Relaxed surfaces of LaSrCaZnCu2Si3 (Ama2)

Miller indices refer to the conventional cell with roughly a = 8.7 Å, b = 7.2 Å, c = 12.4 Å. A slab's termination, or an adsorbate's site, needn't be the most stable one. Unless it was free, the lattice is the bulk crystal's, which may come from another functional.

A (110) slab (8 Ca, 16 Cu, 8 La, 24 Si, 8 Sr and 8 Zn atoms), relaxed in r2SCAN:
72
Lattice="11.3143 0 0 0 12.4626 0 0 0 24.9668" pbc="T T F"
Zn 1.949 6.237 7.905
Si 7.764 4.126 8.05
Si 7.863 8.348 8.018
Cu 2.048 2.095 8.096
Sr 10.176 2.074 8.127
Cu 1.93 10.355 8.115
Si 7.665 12.442 8.105
La 10.056 6.223 8.273
Sr 4.577 8.346 8.298
Ca 10.135 10.341 8.37
La 4.616 0.022 8.45
Ca 4.622 4.139 8.552
Si 1.387 4.158 8.705
Si 1.298 8.303 8.725
Cu 6.981 10.359 8.733
Si 1.488 12.455 8.696
Cu 6.974 2.086 8.751
Zn 6.968 6.237 8.765
Zn 11.181 0.001 10.504
Cu 11.127 4.149 10.528
Cu 11.112 8.308 10.545
Si 5.502 2.109 10.612
Si 5.441 10.371 10.595
Si 5.39 6.236 10.66
La 7.997 0.01 11.131
Sr 2.278 2.119 11.15
Ca 7.948 4.118 11.111
La 2.259 6.243 11.147
Sr 7.915 8.34 11.13
Ca 2.276 10.34 11.134
Si 10.387 2.134 11.544
Si 10.407 6.197 11.457
Si 10.432 10.372 11.538
Cu 4.703 4.164 11.576
Cu 4.678 8.338 11.569
Zn 4.697 12.434 11.617
Zn 8.917 6.203 13.35
Cu 8.936 2.106 13.398
Si 3.183 4.141 13.429
Si 3.227 8.366 13.423
Cu 8.911 10.395 13.391
Si 3.208 12.428 13.51
La 0.041 0.012 13.819
Sr 5.7 2.109 13.837
Ca 0.024 4.109 13.833
La 5.617 6.241 13.836
Sr 0.022 8.35 13.817
Ca 5.667 10.349 13.855
Si 8.225 0.005 14.307
Cu 2.503 2.076 14.422
Si 8.174 4.139 14.371
Si 8.112 8.341 14.355
Cu 2.487 10.38 14.439
Zn 2.433 6.232 14.463
Zn 6.647 0.006 16.201
Si 1.002 2.072 16.241
Cu 6.633 4.128 16.233
Cu 6.64 8.317 16.216
Si 0.813 6.224 16.27
Si 0.913 10.389 16.262
Ca 8.992 10.37 16.414
La 8.999 6.253 16.516
Ca 3.479 4.11 16.597
Sr 9.038 2.115 16.669
La 3.559 12.454 16.694
Sr 3.439 8.305 16.84
Si 5.751 2.117 16.949
Cu 0.371 4.123 16.852
Si 5.949 6.21 16.862
Cu 0.252 8.326 16.871
Si 5.851 10.357 16.917
Zn 0.351 0.006 17.061

A (213) slab (8 Ca, 16 Cu, 8 La, 24 Si, 8 Sr and 8 Zn atoms), relaxed in r2SCAN with the first 36 atoms held:
72
Lattice="11.3051 0 0 0.0184 12.4877 0 0 0 24.9439" pbc="T T F"
Cu 3.214 0.006 10.627
Zn 3.209 4.121 10.639
Si 8.88 6.245 10.621
Cu 3.212 8.327 10.644
Si 8.907 10.446 10.595
Si 8.825 2.069 10.68
La 0 0 11.095
Ca 5.677 2.062 11.07
Sr 11.292 4.18 11.119
La 5.662 6.244 11.095
Ca 0.033 8.306 11.07
Sr 5.649 10.424 11.119
Zn 8.13 8.352 11.533
Cu 8.091 0.01 11.565
Si 2.441 2.019 11.566
Cu 8.102 4.152 11.559
Si 2.441 6.302 11.573
Si 2.464 10.392 11.553
Cu 0.91 2.079 13.419
Si 6.605 4.198 13.371
Cu 0.93 6.245 13.402
Zn 0.926 10.36 13.415
Si 6.596 12.484 13.397
Si 6.542 8.308 13.455
Ca 9.036 2.057 13.846
Ca 3.393 8.301 13.846
Sr 3.347 4.175 13.894
La 9.022 6.239 13.871
Sr 9.009 10.419 13.894
La 3.378 12.482 13.871
Si 0.139 0.053 14.348
Zn 5.828 2.104 14.309
Si 0.162 4.143 14.328
Cu 5.808 6.249 14.34
Si 0.158 8.257 14.341
Cu 5.819 10.391 14.334
Si 11.269 4.241 8.003
Zn 5.429 10.415 7.991
Si 11.067 12.479 7.999
Cu 5.285 2.096 8.116
Cu 5.296 6.251 8.074
Si 11.005 8.315 8.082
Sr 2.187 10.421 8.239
Sr 7.948 4.201 8.314
La 2.157 6.279 8.339
Ca 2.218 2.078 8.352
La 7.975 0.031 8.486
Ca 7.975 8.335 8.479
Zn 10.383 2.145 8.654
Si 4.692 4.171 8.703
Si 4.743 8.318 8.742
Cu 10.331 10.407 8.709
Si 4.742 0.034 8.773
Cu 10.341 6.241 8.754
Si 4.273 6.231 16.19
Si 4.364 10.405 16.201
Cu 10.004 12.469 16.215
Si 4.247 2.066 16.281
Zn 9.955 4.111 16.3
Cu 9.997 8.341 16.259
Ca 1.033 2.065 16.43
La 1.046 6.227 16.475
Ca 6.888 8.32 16.534
La 6.888 12.446 16.641
Sr 1.088 10.427 16.697
Sr 6.784 4.184 16.844
Si 9.151 1.987 16.924
Cu 3.646 4.161 16.878
Si 9.218 10.401 16.934
Cu 3.75 12.461 16.893
Si 9.269 6.295 16.965
Zn 3.75 8.325 16.97

A (100) slab (8 Ca, 16 Cu, 8 La, 24 Si, 8 Sr and 8 Zn atoms), relaxed in r2SCAN with the first 42 atoms held:
72
Lattice="7.2001 0 0 -0.0289 12.4877 0 0 0 33.0713" pbc="T T F"
La 0 0 12.178
Sr 3.566 2.064 12.178
Ca 0.023 4.182 12.178
La 3.586 6.244 12.178
Sr 7.151 8.308 12.178
Ca 3.609 10.426 12.178
Si 2.415 0 14.357
Si 6.044 2.042 14.357
Cu 1.194 2.091 14.357
Zn 4.823 4.135 14.357
Si 2.33 4.176 14.357
Cu 1.177 6.233 14.357
Si 6.001 6.243 14.357
Si 2.43 8.286 14.357
Cu 4.78 8.335 14.357
Zn 1.208 10.378 14.357
Si 5.915 10.419 14.357
Cu 4.763 12.477 14.357
La 0 0 16.536
Sr 3.566 2.064 16.536
Ca 0.023 4.182 16.536
La 3.586 6.244 16.536
Sr 7.151 8.308 16.536
Ca 3.609 10.426 16.536
Si 1.202 2.095 18.715
Zn 5.987 2.123 18.715
Cu 2.377 4.161 18.715
Si 4.781 4.224 18.715
Si 1.167 6.185 18.715
Cu 5.994 6.238 18.715
Si 4.788 8.339 18.715
Zn 2.373 8.367 18.715
Cu 5.962 10.405 18.715
Si 1.166 10.468 18.715
Si 4.752 12.429 18.715
Cu 2.379 12.482 18.715
La 0 0 20.893
Sr 3.566 2.064 20.893
Ca 0.023 4.182 20.893
La 3.586 6.244 20.893
Sr 7.151 8.308 20.893
Ca 3.609 10.426 20.893
Sr 7.065 8.295 8.091
La 7.157 12.467 8.241
Ca 7.171 4.194 8.345
Si 1.226 2.077 9.899
Zn 2.451 8.34 9.9
Si 1.196 10.434 9.944
Zn 5.873 2.112 9.991
Cu 2.396 4.165 10.002
Si 1.189 6.215 9.992
Cu 5.958 6.243 10.041
Cu 5.947 10.4 10.029
Si 4.731 12.411 10.004
Cu 2.405 12.484 9.954
Si 4.75 4.233 10.061
Si 4.811 8.349 10.123
Si 5.895 10.406 22.947
Si 6.058 2.021 22.98
Cu 4.785 8.336 23.031
Cu 4.787 12.485 23.03
Si 2.382 0.003 23.096
Cu 1.187 2.092 23.074
Zn 4.941 4.135 23.1
Cu 1.147 6.233 23.109
Si 6.021 6.291 23.087
Si 2.365 8.313 23.099
Si 2.338 4.178 23.189
Zn 1.081 10.403 23.181
Ca 3.638 10.406 24.719
La 3.591 6.296 24.827
Sr 3.631 2.026 24.989

A (203) slab (14 Ca, 28 Cu, 14 La, 42 Si, 14 Sr and 14 Zn atoms), relaxed in r2SCAN with the first 54 atoms held:
126
Lattice="7.2146 0 0 0 36.1239 0 0 0 24.7215" pbc="T T F"
Si 1.261 5.892 10.838
Zn 6.053 5.886 10.844
Ca 0 8.913 10.827
Si 1.21 17.927 10.845
Zn 1.162 23.948 10.844
Si 5.954 23.954 10.838
Ca 0 26.975 10.827
Si 6.004 35.989 10.845
Sr 0 2.843 10.879
Cu 1.197 11.889 10.864
Si 6.054 11.866 10.888
La 0 14.908 10.854
Cu 6.003 17.921 10.852
Sr 0 20.905 10.879
Si 1.161 29.928 10.888
Cu 6.018 29.951 10.864
La 0 32.97 10.854
Cu 1.211 35.983 10.852
Ca 3.607 1.46 12.33
Si 2.397 10.473 12.349
Zn 2.445 16.494 12.348
Si 4.868 16.501 12.341
Ca 3.607 19.522 12.33
Si 4.818 28.535 12.349
Si 2.347 34.563 12.341
Zn 4.769 34.556 12.348
Cu 2.41 4.435 12.367
Si 4.768 4.412 12.391
La 3.607 7.454 12.358
Cu 4.819 10.467 12.355
Sr 3.607 13.451 12.383
Si 2.446 22.474 12.391
Cu 4.804 22.497 12.367
La 3.607 25.516 12.358
Cu 2.396 28.529 12.355
Sr 3.607 31.513 12.383
Si 5.954 9.047 13.845
Ca 0 12.068 13.834
Si 1.261 27.109 13.845
Ca 0 30.13 13.834
La 0 0 13.861
Si 1.21 3.019 13.852
Cu 6.003 3.013 13.858
Sr 0 5.997 13.886
Zn 1.162 9.041 13.851
Si 1.161 15.02 13.895
Cu 6.018 15.043 13.871
La 0 18.062 13.861
Cu 1.211 21.075 13.858
Si 6.004 21.081 13.852
Sr 0 24.059 13.886
Zn 6.053 27.103 13.851
Cu 1.197 33.105 13.871
Si 6.054 33.082 13.895
Sr 7.182 17.74 7.808
Sr 0.032 35.802 7.808
Si 5.987 2.87 7.879
Si 6.02 14.795 7.857
Si 1.228 20.932 7.879
Si 1.194 32.857 7.857
Zn 1.089 2.599 8.004
Ca 7.13 5.783 7.962
Si 1.122 8.809 7.956
La 0.119 11.755 7.996
Zn 6.126 20.661 8.004
Ca 0.084 23.845 7.962
Si 6.093 26.87 7.956
La 7.096 29.817 7.996
Cu 6.111 8.536 8.087
Cu 1.065 14.614 8.068
Cu 1.104 26.598 8.087
Cu 6.15 32.675 8.068
Cu 2.326 7.284 9.234
Zn 4.81 13.309 9.23
Cu 4.889 25.346 9.234
Zn 2.405 31.371 9.23
Cu 4.881 1.289 9.274
Si 4.702 7.242 9.349
Sr 3.614 10.26 9.329
Cu 2.334 19.351 9.274
Si 2.513 25.304 9.349
Sr 3.601 28.322 9.329
Si 2.532 1.243 9.4
La 3.643 4.255 9.366
Si 2.421 13.312 9.377
Ca 3.677 16.326 9.391
Si 4.683 19.305 9.4
La 3.572 22.317 9.366
Si 4.794 31.374 9.377
Ca 3.538 34.388 9.391
Si 4.763 1.645 15.308
Ca 3.633 4.642 15.265
La 3.577 10.634 15.332
Si 4.721 13.623 15.323
Si 2.451 19.707 15.308
Ca 3.581 22.704 15.265
La 3.638 28.696 15.332
Si 2.494 31.685 15.323
Si 2.512 7.604 15.384
Cu 2.331 13.616 15.418
Si 4.703 25.666 15.384
Cu 4.884 31.678 15.418
Zn 2.38 1.601 15.503
Cu 4.863 7.598 15.478
Sr 3.621 16.627 15.496
Zn 4.834 19.663 15.503
Cu 2.352 25.66 15.478
Sr 3.594 34.689 15.496
Cu 6.102 0.329 16.643
Cu 1.079 6.271 16.649
Cu 1.113 18.391 16.643
Cu 6.136 24.333 16.649
La 7.068 3.153 16.749
Zn 6.155 12.352 16.703
Ca 7.128 15.212 16.677
La 0.147 21.215 16.749
Zn 1.059 30.414 16.703
Ca 0.087 33.274 16.677
Si 6.006 6.036 16.784
Si 1.239 12.103 16.79
Si 1.209 24.098 16.784
Si 5.975 30.165 16.79
Si 1.114 0.07 16.872
Si 6.101 18.132 16.872
Sr 0.056 9.116 16.971
Sr 7.159 27.178 16.971
